Relaxed structures from a DFT study of S substituting for Ir at the Σ3 (112)[1-10] symmetric tilt grain boundary in CsCl-type IrAl

They can include metastable forms and reference structures, such as a clean host or a free molecule. Learned potentials proposed many of the starting structures, and made any amorphous part.

A periodic cell (Al80Ir79S), relaxed in r2SCAN with the first 24 atoms held:
160
Lattice="8.4672 5.1851 0 -8.4672 5.1851 0 0 0 24.7844" pbc="T T T"
Ir -2.117 1.778 0
Ir 2.117 1.778 0
Al -6.35 4.373 0
Al -2.117 4.373 0
Al 2.117 4.373 0
Al 6.35 4.373 0
Ir -2.117 6.963 0
Ir 2.117 6.963 0
Al 0 0.901 1.334
Al -4.234 6.087 1.334
Al 0 6.087 1.334
Al 4.234 6.087 1.334
Ir -4.233 3.48 1.367
Ir 0 3.48 1.367
Ir 4.233 3.48 1.367
Ir 0 8.665 1.367
Al 0 0.901 23.45
Ir -4.233 3.48 23.418
Ir 0 3.48 23.418
Ir 4.233 3.48 23.418
Al -4.234 6.087 23.45
Al 0 6.087 23.45
Al 4.234 6.087 23.45
Ir 0 8.665 23.418
Al -2.115 2.595 2.494
Al 2.118 2.592 2.495
Ir -6.35 5.193 2.523
Ir -2.117 5.194 2.523
Ir 2.116 5.193 2.521
Ir 6.351 5.193 2.521
Al -2.117 7.778 2.495
Al 2.116 7.78 2.493
Al -4.233 4.322 3.75
Al 0.001 4.319 3.746
Al 4.234 4.323 3.742
Al -0.001 9.504 3.745
Ir 0.003 1.722 3.772
Ir -4.233 6.909 3.774
Ir -0.002 6.907 3.773
Ir 4.233 6.917 3.764
Ir -2.11 3.44 4.973
Ir 2.121 3.444 4.972
Al -6.345 6.032 4.972
Al -2.119 6.031 4.972
Al 2.119 6.035 4.962
Al 6.35 6.036 4.961
Ir -2.119 8.628 4.972
Ir 2.112 8.625 4.973
Al 0.014 2.564 6.195
Ir -4.231 5.154 6.192
Ir 0.007 5.16 6.189
Ir 4.234 5.179 6.169
Al -0.01 7.749 6.195
Al -4.231 7.758 6.199
Al 4.235 7.759 6.192
Ir -0.005 10.345 6.189
Ir -2.115 1.698 7.409
Ir 2.138 1.69 7.403
Al -6.365 4.285 7.413
Al -2.1 4.287 7.423
Al 2.132 4.29 7.426
Al 6.341 4.293 7.425
Ir -2.127 6.872 7.403
Ir 2.116 6.881 7.411
Al -0.005 0.815 8.632
Ir -4.233 3.426 8.608
Ir 0.041 3.393 8.596
Ir 4.244 3.441 8.612
Al 0.01 5.994 8.641
Al 4.235 6.016 8.64
Ir -0.045 8.572 8.6
Al -4.22 6.043 8.693
Ir -6.387 5.113 9.778
Ir -2.076 5.146 9.818
Al 2.187 2.531 9.928
Al -2.113 2.569 9.886
Ir 2.125 5.137 9.879
Ir 6.353 5.152 9.874
Al -2.193 7.714 9.939
Al 2.112 7.737 9.891
Ir 0.012 1.702 11.008
Al -4.233 4.218 11.029
Al 4.241 4.198 11.049
Al -0.02 4.269 11.039
Ir -0.004 6.878 11.023
Ir 4.235 6.855 11.028
Al -0.002 9.447 11.038
S -4.519 6.488 11.554
Ir -2.17 3.441 12.395
Ir 1.96 3.471 12.44
Al -6.568 5.942 12.431
Al -2.053 6.02 12.387
Al 2.103 6.006 12.394
Al 6.359 6.025 12.392
Ir -2.051 8.641 12.414
Ir 2.097 8.583 12.4
Al -4.246 4.305 13.729
Al -0.033 4.34 13.736
Al 4.229 4.344 13.711
Al -0.008 9.501 13.742
Ir -0.025 1.761 13.783
Ir 0.003 6.932 13.778
Ir 4.228 6.907 13.767
Ir -4.198 7.016 13.787
Al -2.135 2.617 14.897
Al 2.111 2.619 14.894
Ir -6.35 5.198 14.918
Ir -2.118 5.193 14.924
Ir 2.113 5.201 14.935
Ir 6.35 5.206 14.932
Al -2.107 7.808 14.9
Al 2.117 7.794 14.897
Al -0.006 0.88 16.149
Al -4.234 6.068 16.136
Al -0.001 6.062 16.148
Al 4.23 6.066 16.148
Ir -4.24 3.478 16.176
Ir -0.004 3.472 16.186
Ir 4.232 3.482 16.18
Ir -0.002 8.658 16.187
Ir -2.122 1.749 17.383
Ir 2.116 1.742 17.374
Al -6.354 4.341 17.367
Al -2.119 4.343 17.364
Al 2.115 4.342 17.364
Al 6.346 4.344 17.365
Ir -2.121 6.929 17.378
Ir 2.114 6.933 17.382
Ir -0.003 0.018 18.596
Al -4.236 2.611 18.595
Al -0.002 2.61 18.594
Al 4.231 2.612 18.59
Ir -4.236 5.203 18.593
Ir -0.002 5.202 18.596
Ir 4.231 5.204 18.596
Al -0.003 7.794 18.597
Ir -2.119 3.477 19.814
Ir 2.115 3.474 19.81
Al -6.352 6.063 19.821
Al -2.119 6.064 19.822
Al 2.116 6.064 19.823
Al 6.347 6.065 19.823
Ir -2.119 8.661 19.813
Ir 2.115 8.661 19.814
Ir -0.002 1.745 21.011
Al -4.235 4.342 21.042
Al -0.001 4.34 21.042
Al 4.231 4.341 21.042
Ir -4.235 6.93 21.009
Ir -0.002 6.93 21.011
Ir 4.233 6.93 21.012
Al -0.002 9.526 21.043
Al -2.117 2.607 22.293
Al 2.116 2.606 22.293
Ir -6.351 5.207 22.263
Ir -2.118 5.207 22.264
Ir 2.116 5.206 22.263
Ir 6.35 5.206 22.264
Al -2.118 7.792 22.293
Al 2.117 7.792 22.293

A periodic cell (Al80Ir79S), relaxed in r2SCAN with the first 24 atoms held:
160
Lattice="8.4672 5.1851 0 -8.4672 5.1851 0 0 0 24.7844" pbc="T T T"
Ir -2.117 1.778 0
Ir 2.117 1.778 0
Al -6.35 4.373 0
Al -2.117 4.373 0
Al 2.117 4.373 0
Al 6.35 4.373 0
Ir -2.117 6.963 0
Ir 2.117 6.963 0
Al 0 0.901 1.334
Al -4.234 6.087 1.334
Al 0 6.087 1.334
Al 4.234 6.087 1.334
Ir -4.233 3.48 1.367
Ir 0 3.48 1.367
Ir 4.233 3.48 1.367
Ir 0 8.665 1.367
Al 0 0.901 23.45
Ir -4.233 3.48 23.418
Ir 0 3.48 23.418
Ir 4.233 3.48 23.418
Al -4.234 6.087 23.45
Al 0 6.087 23.45
Al 4.234 6.087 23.45
Ir 0 8.665 23.418
Al -2.117 2.602 2.489
Al 2.117 2.6 2.489
Ir -6.35 5.2 2.519
Ir -2.117 5.205 2.515
Ir 2.117 5.201 2.52
Ir 6.35 5.202 2.519
Al -2.117 7.787 2.49
Al 2.117 7.786 2.489
Al -4.233 4.331 3.738
Al -0.001 4.332 3.738
Al 4.233 4.33 3.74
Al -0.001 9.517 3.74
Ir 0.001 1.735 3.769
Ir -4.234 6.919 3.772
Ir 0.001 6.92 3.77
Ir 4.233 6.918 3.772
Ir -2.117 3.466 4.958
Ir 2.118 3.458 4.968
Al -6.351 6.048 4.958
Al -2.116 6.049 4.955
Al 2.118 6.048 4.96
Al 6.351 6.051 4.956
Ir -2.117 8.645 4.969
Ir 2.118 8.644 4.967
Ir 0 -0.001 6.182
Al -0.002 2.591 6.182
Ir -4.234 5.179 6.185
Ir 0.002 5.181 6.182
Ir 4.235 5.177 6.189
Al -4.234 7.772 6.189
Al 0.001 7.774 6.182
Al 4.234 7.776 6.185
Ir -2.12 1.731 7.382
Ir 2.115 1.719 7.403
Al -6.35 4.315 7.413
Al -2.119 4.319 7.416
Al 2.12 4.31 7.412
Al 6.349 4.325 7.421
Ir -2.116 6.904 7.397
Ir 2.12 6.905 7.4
Al -0.014 0.849 8.632
Ir -4.232 3.441 8.608
Ir -0.009 3.439 8.598
Ir 4.242 3.426 8.612
Al -4.233 6.021 8.626
Al -0.007 6.03 8.621
Al 4.247 6.032 8.629
Ir 0.007 8.633 8.579
Ir -6.356 5.159 9.847
Ir 2.107 5.153 9.825
Al -2.124 2.577 9.886
Al 2.083 2.577 9.886
Ir -2.121 5.165 9.865
Ir 6.36 5.163 9.87
Al -2.087 7.774 9.875
Al 2.124 7.759 9.89
Ir -0.015 1.691 11.02
Al -0.02 4.281 11.042
Al 4.114 4.355 10.987
Ir -4.307 6.866 10.999
Ir 0.005 6.885 10.963
Ir 4.231 6.874 11.02
Al -0.016 9.435 11.011
Al -4.26 4.273 11.057
Ir -2.174 3.41 12.393
Ir 1.962 3.417 12.392
Al -6.386 5.985 12.393
Al -1.953 5.968 12.394
Al 2.051 6.002 12.393
Al 6.359 6.004 12.393
S -3.013 8.25 12.392
Ir 2.025 8.602 12.394
Al -4.258 4.272 13.729
Al -0.018 4.281 13.743
Ir -0.013 1.692 13.766
Al 4.114 4.353 13.799
Ir -4.304 6.866 13.787
Ir 0.007 6.885 13.823
Ir 4.233 6.873 13.765
Al -0.016 9.435 13.774
Al -2.122 2.577 14.899
Al 2.084 2.577 14.899
Ir -6.356 5.16 14.938
Ir -2.119 5.165 14.921
Ir 6.362 5.164 14.915
Al -2.085 7.774 14.911
Al 2.126 7.759 14.896
Ir 2.108 5.153 14.961
Al -0.013 0.85 16.154
Ir -4.232 3.441 16.177
Ir -0.008 3.44 16.188
Ir 4.244 3.425 16.173
Al -4.232 6.021 16.159
Al -0.005 6.03 16.165
Al 4.248 6.032 16.156
Ir 0.008 8.633 16.206
Ir -2.119 1.731 17.403
Ir 2.116 1.718 17.382
Al -6.349 4.315 17.372
Al -2.118 4.318 17.37
Al 2.121 4.31 17.374
Al 6.351 4.325 17.364
Ir -2.115 6.903 17.388
Ir 2.122 6.905 17.385
Al -0.001 2.591 18.603
Ir -8.466 5.184 18.603
Ir -4.233 5.179 18.6
Ir 0.003 5.181 18.603
Ir 4.236 5.177 18.596
Al -4.233 7.773 18.596
Al 0.003 7.774 18.604
Al 4.235 7.776 18.6
Ir -2.116 3.467 19.826
Ir 2.118 3.458 19.816
Al -6.35 6.048 19.826
Al -2.115 6.049 19.83
Al 2.119 6.048 19.825
Al 6.351 6.051 19.829
Ir -2.117 8.645 19.816
Ir 2.119 8.644 19.818
Ir 0.001 1.735 21.015
Al -4.233 4.331 21.047
Al 0 4.331 21.047
Al 4.234 4.329 21.044
Ir -4.234 6.919 21.012
Ir 0.002 6.92 21.015
Ir 4.234 6.918 21.013
Al 0 9.516 21.045
Al -2.116 2.602 22.295
Al 2.117 2.6 22.295
Ir -6.35 5.201 22.266
Ir -2.117 5.205 22.27
Ir 2.118 5.201 22.265
Ir 6.35 5.202 22.266
Al -2.117 7.787 22.294
Al 2.118 7.785 22.295

A periodic cell (Al80Ir79S), relaxed in r2SCAN with the first 24 atoms held:
160
Lattice="8.4672 5.1851 0 -8.4672 5.1851 0 0 0 24.7844" pbc="T T T"
Ir -2.117 1.778 0
Ir 2.117 1.778 0
Al -6.35 4.373 0
Al -2.117 4.373 0
Al 2.117 4.373 0
Al 6.35 4.373 0
Ir -2.117 6.963 0
Ir 2.117 6.963 0
Al 0 0.901 1.334
Al -4.234 6.087 1.334
Al 0 6.087 1.334
Al 4.234 6.087 1.334
Ir -4.233 3.48 1.367
Ir 0 3.48 1.367
Ir 4.233 3.48 1.367
Ir 0 8.665 1.367
Al 0 0.901 23.45
Ir -4.233 3.48 23.418
Ir 0 3.48 23.418
Ir 4.233 3.48 23.418
Al -4.234 6.087 23.45
Al 0 6.087 23.45
Al 4.234 6.087 23.45
Ir 0 8.665 23.418
Al -2.115 2.6 2.492
Al 2.118 2.596 2.494
Ir -6.351 5.195 2.518
Ir -2.115 5.205 2.507
Ir 2.122 5.194 2.519
Ir 6.351 5.197 2.519
Al -2.116 7.786 2.506
Al 2.12 7.779 2.492
Al -4.228 4.328 3.74
Al 0.003 4.326 3.739
Al -0.002 9.506 3.747
Ir 0.001 1.727 3.767
Al 4.243 4.322 3.754
Ir -4.236 6.911 3.771
Ir 0.011 6.909 3.768
Ir 4.241 6.912 3.768
Ir -2.112 3.467 4.945
Ir 2.118 3.447 4.965
Al -6.357 6.035 4.965
Al -2.111 6.045 4.956
Al 2.137 6.031 4.966
Al 6.354 6.039 4.968
Ir -2.11 8.631 4.981
Ir 2.129 8.632 4.96
Al -0.006 2.574 6.184
Ir -4.229 5.172 6.182
Ir 0.009 5.168 6.178
Ir 4.256 5.156 6.188
Al 0.024 7.749 6.178
Al -4.236 7.762 6.194
Al 4.251 7.76 6.187
Ir -0.005 10.34 6.176
Ir -2.114 1.726 7.385
Ir 2.09 1.693 7.389
Al -6.341 4.296 7.405
Al -2.113 4.315 7.41
Al 2.126 4.296 7.418
Ir -2.107 6.895 7.389
Ir 2.175 6.867 7.388
Al 6.357 4.347 7.544
Ir 0.04 8.578 8.55
Al -0.061 0.811 8.638
Ir -0.004 3.443 8.591
Ir 4.219 3.419 8.593
Ir -4.229 3.452 8.602
Al -4.227 6.038 8.626
Al 0.02 6.018 8.621
Al 4.342 5.997 8.697
Ir -6.338 5.19 9.838
Ir 2.123 5.176 9.848
Al -2.111 7.802 9.847
Al -2.15 2.559 9.868
Al 2.107 2.598 9.893
Ir -2.111 5.178 9.854
Al 2.121 7.764 9.858
S 6.637 5.118 10.826
Ir 0.012 1.778 10.973
Al -4.249 4.33 11.044
Al 0.029 4.272 11.038
Al 4.229 4.32 11.006
Ir -4.237 6.914 11.013
Ir 0.001 6.864 11.013
Ir 4.142 6.979 11.022
Al 0.177 9.351 10.979
Ir -2.134 3.448 12.387
Ir 2.227 3.469 12.408
Al -6.377 6.047 12.387
Al -2.122 5.999 12.379
Al 2.101 6.029 12.389
Ir -2.195 8.509 12.495
Ir 2.026 8.646 12.454
Al 6.278 6.173 12.693
Al -4.264 4.309 13.726
Al 0.015 4.286 13.719
Al 4.222 4.313 13.717
Al -0.036 9.493 13.732
Ir -0.025 1.717 13.78
Ir -4.244 6.897 13.767
Ir -0.02 6.902 13.774
Ir 4.196 6.926 13.783
Al -2.13 2.614 14.928
Al 2.108 2.606 14.877
Ir -6.368 5.197 14.935
Ir -2.126 5.172 14.922
Ir 2.103 5.193 14.932
Al -2.133 7.755 14.933
Al 2.082 7.795 14.904
Ir 6.326 5.154 14.979
Al -4.247 6.047 16.143
Al -0.012 6.048 16.145
Al -0.012 0.87 16.152
Ir -4.252 3.462 16.182
Ir -0.007 3.466 16.182
Ir 4.215 3.455 16.186
Al 4.213 6.049 16.157
Ir -0.014 8.645 16.191
Ir -2.129 1.733 17.39
Ir 2.105 1.736 17.38
Al -6.363 4.335 17.367
Al -2.127 4.328 17.365
Al 2.105 4.332 17.366
Al 6.335 4.32 17.394
Ir -2.128 6.911 17.388
Ir 2.104 6.922 17.386
Ir -0.01 0.009 18.601
Al -4.245 2.602 18.597
Al -0.008 2.602 18.595
Al 4.221 2.599 18.597
Ir -4.242 5.192 18.597
Ir -0.01 5.193 18.599
Ir 4.221 5.193 18.603
Al -0.009 7.785 18.601
Ir -2.124 3.467 19.815
Ir 2.109 3.468 19.815
Al -6.357 6.058 19.823
Al -2.124 6.053 19.829
Al 2.107 6.057 19.827
Al 6.343 6.056 19.829
Ir -2.125 8.65 19.82
Ir 2.109 8.654 19.816
Ir -0.005 1.74 21.012
Al -4.239 4.336 21.043
Al -0.005 4.335 21.043
Al 4.227 4.336 21.046
Ir -4.239 6.924 21.012
Ir -0.006 6.925 21.014
Ir 4.227 6.925 21.013
Al -0.005 9.521 21.045
Al -2.119 2.603 22.294
Al 2.114 2.603 22.294
Ir -6.352 5.204 22.264
Ir -2.12 5.203 22.265
Ir 2.114 5.204 22.265
Ir 6.347 5.204 22.265
Al -2.119 7.787 22.298
Al 2.115 7.789 22.295

A slab (Al80Ir79S), relaxed in r2SCAN with the first 24 atoms held:
160
Lattice="8.4672 5.1851 0 -8.4672 5.1851 0 0 0 36.31" pbc="T T F"
Al -0.002 0.932 17.431
Ir -4.236 3.514 17.407
Ir -0.002 3.514 17.407
Ir 4.231 3.514 17.407
Al -4.236 6.117 17.431
Al -0.002 6.117 17.431
Al 4.231 6.117 17.431
Ir -0.002 8.699 17.407
Ir -2.119 1.817 18.763
Ir 2.114 1.817 18.763
Al -6.353 4.407 18.77
Al -2.119 4.407 18.77
Al 2.114 4.407 18.77
Al 6.348 4.407 18.77
Ir -2.119 7.002 18.763
Ir 2.114 7.002 18.763
Al -0.002 0.924 20.101
Ir -4.236 3.503 20.126
Ir -0.002 3.503 20.126
Ir 4.231 3.503 20.126
Al -4.236 6.109 20.101
Al -0.002 6.109 20.101
Al 4.231 6.109 20.101
Ir -0.002 8.688 20.126
Al -6.35 5.964 6.5
Al -2.116 5.964 6.5
Al 2.117 5.964 6.5
Al 6.351 5.964 6.5
Ir -2.118 3.368 6.652
Ir 2.115 3.368 6.652
Ir -2.118 8.553 6.652
Ir 2.115 8.553 6.652
Al -4.236 4.298 7.506
Al -0.003 4.298 7.505
Al 4.231 4.298 7.505
Al -0.003 9.483 7.505
Ir 0 1.656 7.676
Ir -4.234 6.841 7.676
Ir 0 6.841 7.676
Ir 4.233 6.841 7.676
Al -2.12 2.574 8.923
Al 2.114 2.574 8.923
Al -2.12 7.759 8.923
Al 2.114 7.759 8.923
Ir -6.354 5.17 8.963
Ir -2.121 5.17 8.963
Ir 2.113 5.17 8.963
Ir 6.346 5.17 8.963
Al -0.004 0.875 10.071
Al -4.237 6.06 10.071
Al -0.004 6.06 10.071
Al 4.23 6.06 10.071
Ir -4.238 3.473 10.155
Ir -0.004 3.474 10.155
Ir 4.229 3.473 10.155
Ir -0.004 8.659 10.155
Al -6.354 4.332 11.349
Al -2.12 4.332 11.349
Al 2.113 4.332 11.349
Al 6.347 4.332 11.349
Ir -2.121 1.737 11.372
Ir 2.112 1.737 11.372
Ir -2.121 6.922 11.372
Ir 2.112 6.922 11.372
Ir -0.004 0.03 12.587
Al -4.237 2.619 12.553
Al -0.003 2.619 12.553
Al 4.23 2.619 12.553
Ir -4.238 5.215 12.587
Ir -0.004 5.215 12.587
Ir 4.229 5.215 12.586
Al -0.003 7.804 12.553
Ir -2.12 3.486 13.798
Ir 2.113 3.486 13.798
Al -6.354 6.076 13.803
Al -2.12 6.076 13.803
Al 2.113 6.076 13.802
Al 6.347 6.076 13.803
Ir -2.12 8.671 13.798
Ir 2.113 8.671 13.798
Ir -0.004 1.77 14.999
Al -4.237 4.362 15.018
Al -0.003 4.362 15.017
Al 4.23 4.362 15.017
Ir -4.237 6.955 14.999
Ir -0.003 6.955 14.999
Ir 4.23 6.954 14.999
Al -0.003 9.547 15.018
Ir -6.353 5.231 16.248
Ir -2.12 5.23 16.248
Ir 2.114 5.23 16.248
Ir 6.348 5.231 16.248
Al -2.12 2.632 16.272
Al 2.114 2.632 16.272
Al -2.119 7.818 16.272
Al 2.114 7.817 16.272
Al -2.119 2.625 21.268
Al 2.115 2.626 21.269
Ir -6.352 5.226 21.281
Ir -2.121 5.225 21.28
Ir 2.114 5.228 21.278
Ir 6.349 5.226 21.281
Al -2.12 7.811 21.269
Al 2.115 7.811 21.268
Ir -0.001 1.752 22.536
Al -0.002 4.347 22.51
Al -4.237 4.352 22.522
Al 4.23 4.352 22.512
Ir -4.237 6.94 22.537
Ir -0.005 6.938 22.531
Ir 4.231 6.942 22.528
Al -0.002 9.533 22.513
Ir -2.119 3.48 23.728
Ir 2.114 3.483 23.728
Al -2.125 6.066 23.744
Al 2.114 6.069 23.745
Al 6.347 6.069 23.75
Ir -2.12 8.67 23.728
Ir 2.112 8.668 23.725
Al -6.349 6.067 23.752
Ir 0.002 0.004 24.949
Ir -0.009 5.181 24.937
Ir 4.231 5.186 24.943
Al -4.239 2.6 24.957
Al 0.005 2.591 24.971
Al 4.229 2.601 24.976
Ir -4.238 5.194 24.96
Al -0.008 7.779 24.96
Ir -2.126 1.735 26.166
Ir 2.132 1.731 26.183
Al -6.346 4.33 26.23
Al -2.131 4.318 26.227
Al 2.119 4.33 26.226
Al 6.344 4.324 26.231
Ir -2.125 6.92 26.153
Ir 2.11 6.921 26.156
Ir -4.253 3.435 27.336
Ir -0.003 3.418 27.35
Ir 0.012 8.622 27.34
Al 0.007 0.829 27.393
Ir 4.238 3.391 27.407
Al -0.007 6.021 27.359
Al 4.219 6.035 27.386
Al -4.244 6.031 27.54
Ir -2.142 5.104 28.606
Ir 2.08 5.099 28.633
Ir 6.349 5.094 28.632
Al 2.144 2.611 28.695
Ir -6.354 5.03 28.719
Al -2.171 7.678 28.719
Al 2.077 7.709 28.823
Al -2.091 2.537 28.854
Ir -0.062 6.782 29.637
Ir 0.038 1.528 29.703
Al -4.162 4.229 29.747
Al 4.193 4.439 29.716
Ir 4.216 6.902 29.665
Al -0.031 4.192 29.828
Al -0.116 9.307 29.832
S 2.277 1.394 30.602

A slab (Al80Ir79S), relaxed in r2SCAN with the first 24 atoms held:
160
Lattice="8.4672 5.1851 0 -8.4672 5.1851 0 0 0 36.31" pbc="T T F"
Al -0.002 0.932 17.431
Ir -4.236 3.514 17.407
Ir -0.002 3.514 17.407
Ir 4.231 3.514 17.407
Al -4.236 6.117 17.431
Al -0.002 6.117 17.431
Al 4.231 6.117 17.431
Ir -0.002 8.699 17.407
Ir -2.119 1.817 18.763
Ir 2.114 1.817 18.763
Al -6.353 4.407 18.77
Al -2.119 4.407 18.77
Al 2.114 4.407 18.77
Al 6.348 4.407 18.77
Ir -2.119 7.002 18.763
Ir 2.114 7.002 18.763
Al -0.002 0.924 20.101
Ir -4.236 3.503 20.126
Ir -0.002 3.503 20.126
Ir 4.231 3.503 20.126
Al -4.236 6.109 20.101
Al -0.002 6.109 20.101
Al 4.231 6.109 20.101
Ir -0.002 8.688 20.126
S -5.22 7.145 5.21
Al -6.526 5.812 6.423
Al -2.048 5.945 6.498
Al 2.121 5.953 6.469
Al 6.377 5.987 6.502
Ir 2.209 3.468 6.627
Ir -2.115 3.382 6.656
Ir 2.1 8.498 6.667
Ir -2.079 8.59 6.655
Al -4.247 4.284 7.506
Al 0.02 4.298 7.465
Al 4.275 4.335 7.579
Ir -4.193 6.843 7.607
Al -0.003 9.468 7.562
Ir 0.02 1.669 7.698
Ir -0.005 6.834 7.69
Ir 4.237 6.844 7.689
Al -2.128 2.582 8.925
Al 2.127 2.574 8.89
Ir -6.341 5.181 8.94
Al 2.114 7.75 8.941
Al -2.122 7.755 8.918
Ir -2.132 5.178 8.964
Ir 2.097 5.16 8.963
Ir 6.351 5.175 8.974
Al 0.007 0.877 10.082
Ir 4.23 3.461 10.15
Al -4.237 6.062 10.059
Al -0.007 6.057 10.08
Al 4.219 6.06 10.078
Ir -4.24 3.477 10.154
Ir -0.015 3.469 10.152
Ir -0.005 8.664 10.16
Al -6.353 4.335 11.342
Al -2.121 4.332 11.349
Al 2.109 4.334 11.343
Ir -2.124 1.734 11.371
Ir 2.115 1.739 11.361
Al 6.348 4.331 11.354
Ir -2.123 6.924 11.373
Ir 2.111 6.923 11.379
Ir -0.003 0.031 12.588
Al -4.238 2.619 12.554
Al -0.005 2.619 12.55
Al 4.23 2.615 12.556
Ir -4.239 5.215 12.584
Ir -0.006 5.213 12.586
Ir 4.229 5.209 12.582
Al -0.003 7.804 12.559
Ir -2.122 3.485 13.797
Ir 2.112 3.485 13.793
Al -6.353 6.077 13.799
Al -2.122 6.075 13.802
Al 2.112 6.076 13.804
Al 6.347 6.076 13.802
Ir -2.12 8.671 13.8
Ir 2.113 8.673 13.799
Ir -0.003 1.77 14.998
Al -4.238 4.362 15.017
Al -0.004 4.361 15.017
Al 4.23 4.361 15.017
Ir -4.237 6.955 14.999
Ir -0.004 6.954 15
Ir 4.23 6.952 14.997
Al -0.002 9.548 15.019
Ir -6.353 5.232 16.248
Ir -2.12 5.23 16.248
Ir 2.114 5.23 16.246
Ir 6.348 5.23 16.248
Al -2.12 2.632 16.272
Al 2.114 2.632 16.271
Al -2.119 7.817 16.273
Al 2.115 7.818 16.271
Al -2.119 2.625 21.268
Al 2.115 2.624 21.27
Ir -6.352 5.224 21.281
Ir -2.121 5.225 21.278
Ir 2.114 5.226 21.28
Ir 6.348 5.225 21.28
Al -2.12 7.81 21.27
Al 2.114 7.81 21.268
Ir -0.001 1.751 22.532
Al -0.003 4.346 22.511
Al 4.23 4.35 22.513
Al -4.237 4.352 22.523
Ir -4.237 6.94 22.535
Ir -0.006 6.936 22.533
Ir 4.23 6.94 22.529
Al -0.004 9.531 22.511
Ir -2.119 3.479 23.723
Ir 2.116 3.483 23.729
Al -6.348 6.064 23.747
Al -2.126 6.064 23.747
Al 2.113 6.066 23.747
Al 6.347 6.067 23.747
Ir -2.125 8.668 23.729
Ir 2.11 8.663 23.724
Ir -0.008 5.183 24.939
Ir 4.229 5.185 24.948
Ir -0.002 10.368 24.94
Al -4.237 2.6 24.957
Al 0.005 2.592 24.964
Al 4.229 2.6 24.982
Ir -4.238 5.19 24.954
Al -0.011 7.776 24.964
Ir -2.121 1.732 26.163
Ir 2.127 1.731 26.157
Al -6.349 4.323 26.226
Al -2.125 4.323 26.226
Al 2.124 4.322 26.237
Al 6.336 4.322 26.237
Ir -2.137 6.916 26.157
Ir 2.113 6.918 26.162
Ir -4.238 3.442 27.328
Ir 0.001 3.432 27.337
Ir -0.01 8.617 27.337
Al -0.01 0.837 27.369
Ir 4.229 3.391 27.424
Al 0.002 6.022 27.367
Al 4.229 6.042 27.395
Al -4.236 6.056 27.564
Ir -6.339 5.123 28.61
Ir -2.132 5.123 28.611
Ir 2.105 5.077 28.649
Ir 6.355 5.074 28.647
Al 2.135 2.51 28.737
Al -2.144 7.693 28.737
Al -2.101 2.557 28.797
Al 2.097 7.744 28.798
Ir 0.02 1.622 29.636
Ir -0.024 6.807 29.636
Al -4.235 4.312 29.721
Al 4.23 4.474 29.73
Ir 4.232 6.932 29.662
Al -0.015 4.21 29.814
Al 0.01 9.395 29.812
